Relaxed surfaces of ScVNi2Sn2 (R3m)

Miller indices refer to the conventional cell with roughly a = 4.2 Å, c = 20.8 Å. A slab's termination, or an adsorbate's site, needn't be the most stable one. Unless it was free, the lattice is the bulk crystal's, which may come from another functional.

A (0001) slab (4 Ni, 2 Sc, 4 Sn and 2 V atoms), relaxed in r2SCAN with the first 6 atoms held:
12
Lattice="4.1958 0 0 -2.0979 3.6337 0 0 0 26.9092" pbc="T T F"
V 2.098 1.211 10.844
Ni 0 2.422 11.667
Sn 0 0 12.556
Sc 0 2.422 14.353
Ni 0 0 15.343
Sn 2.098 1.211 16.118
Sc 0 0 7.443
Ni 2.098 1.211 8.46
Sn 0 2.422 9.186
V 0 0 17.739
Ni 2.098 1.211 18.577
Sn 0 2.422 19.225

A (11-20) slab (10 Ni, 5 Sc, 10 Sn and 5 V atoms), relaxed in r2SCAN:
30
Lattice="7.2674 0 0 2.4225 6.9032 0 0 0 23.2916" pbc="T T F"
Sn 2.463 1.795 7.291
Sn 7.156 4.999 7.338
Sc 2.407 6.775 7.435
Ni 4.841 0.916 7.485
V 4.78 3.436 7.717
Ni 2.42 4.223 7.739
Sc 3.688 0.027 9.485
Ni 1.238 0.992 9.469
Sn 6.109 1.751 9.518
V 8.479 3.458 9.551
Ni 6.025 4.219 9.597
Sn 3.664 5.212 9.64
Sc 7.266 0.059 11.646
Ni 4.867 1.023 11.646
Sn 2.43 1.776 11.646
V 4.842 3.406 11.646
Ni 2.43 4.245 11.646
Sn 7.278 5.146 11.646
V 8.479 3.458 13.74
Ni 6.025 4.219 13.695
Sn 3.664 5.212 13.652
Sc 3.688 0.027 13.806
Ni 1.238 0.992 13.823
Sn 6.109 1.751 13.774
V 4.78 3.436 15.575
Ni 2.42 4.223 15.553
Ni 4.841 0.916 15.807
Sc 2.407 6.775 15.856
Sn 2.463 1.795 16.001
Sn 7.156 4.999 15.953

A (01-12) slab (10 Ni, 5 Sc, 10 Sn and 5 V atoms), relaxed in r2SCAN with the first 14 atoms held:
30
Lattice="4.1958 0 0 0 7.3159 0 0 0 30.3528" pbc="T T F"
Ni 0 2.378 11.727
Ni 2.098 6.248 11.802
V 2.098 1.2 12.597
Sc 0 4.913 12.617
Sn 0 2.415 14.307
Sn 2.098 6.177 14.344
Ni 2.098 1.174 15.156
Ni 0 5.045 15.23
Sc 2.098 3.71 16.045
V 0 7.313 16.026
Sn 2.098 1.212 17.736
Sn 0 4.973 17.773
Ni 0 7.287 18.584
Ni 2.098 3.842 18.659
Sn 2.098 1.25 7.637
Sn 0 4.811 7.681
Ni 0 0.078 8.294
Ni 2.098 3.571 8.404
V 0 2.413 9.117
Sc 2.098 6.098 9.209
Sn 0 0.071 10.892
Sn 2.098 3.608 10.924
Sc 0 2.512 19.477
V 2.098 6.104 19.459
Sn 0 0.052 21.169
Sn 2.098 3.703 21.219
Ni 2.098 6.072 21.97
Ni 0 2.584 22.152
V 0 4.931 22.542
Sc 2.098 1.268 22.936

A (10-14) slab (20 Ni, 10 Sc, 20 Sn and 10 V atoms), relaxed in r2SCAN with the first 32 atoms held:
60
Lattice="8.3916 0 0 0 8.4337 0 0 0 29.7713" pbc="T T F"
Sn 2.098 6.402 11.833
Sn 6.294 6.402 11.833
Sn 2.098 2.095 11.896
Sn 6.294 2.095 11.896
Sc 0 4.262 11.855
Sc 4.196 4.262 11.855
V 0 8.431 11.888
V 4.196 8.431 11.888
Ni 0 6.464 13.269
Ni 4.196 6.464 13.269
Ni 0 2.062 13.399
Ni 4.196 2.062 13.399
Sn 0 0.055 14.807
Sn 4.196 0.055 14.807
Sc 2.098 6.349 14.829
Sc 6.294 6.349 14.829
V 2.098 2.085 14.863
V 6.294 2.085 14.863
Sn 0 4.182 14.87
Sn 4.196 4.182 14.87
Ni 2.098 0.117 16.244
Ni 6.294 0.117 16.244
Ni 2.098 4.15 16.373
Ni 6.294 4.15 16.373
Sc 0 0.003 17.804
Sc 4.196 0.003 17.804
Sn 2.098 2.143 17.781
Sn 6.294 2.143 17.781
V 0 4.172 17.837
V 4.196 4.172 17.837
Sn 2.098 6.27 17.845
Sn 6.294 6.27 17.845
Ni 0 6.409 7.79
Sn 4.196 4.522 8.707
Sn 0 4.131 8.751
Sc 2.329 2.164 8.869
Sc 6.062 2.164 8.869
Sn 4.196 8.221 8.945
Sn 0 0.153 8.96
V 2.001 6.307 9.041
V 6.391 6.307 9.041
Ni 2.09 4.303 10.297
Ni 6.302 4.303 10.297
Ni 2.092 0.015 10.468
Ni 6.3 0.015 10.468
Ni 0 2.226 19.292
Ni 4.196 2.226 19.292
Ni 0.01 6.168 19.272
Ni 4.186 6.168 19.272
V 6.294 6.36 20.591
V 2.098 6.311 20.653
Sc 6.294 1.924 20.818
Sc 2.098 2.1 20.809
Sn 4.252 4.252 20.907
Sn 8.335 4.252 20.907
Sn 0.115 8.258 20.878
Sn 4.081 8.258 20.878
Ni 2.098 4.626 22.091
Ni 6.294 7.907 22.076
Ni 6.294 4.888 22.187
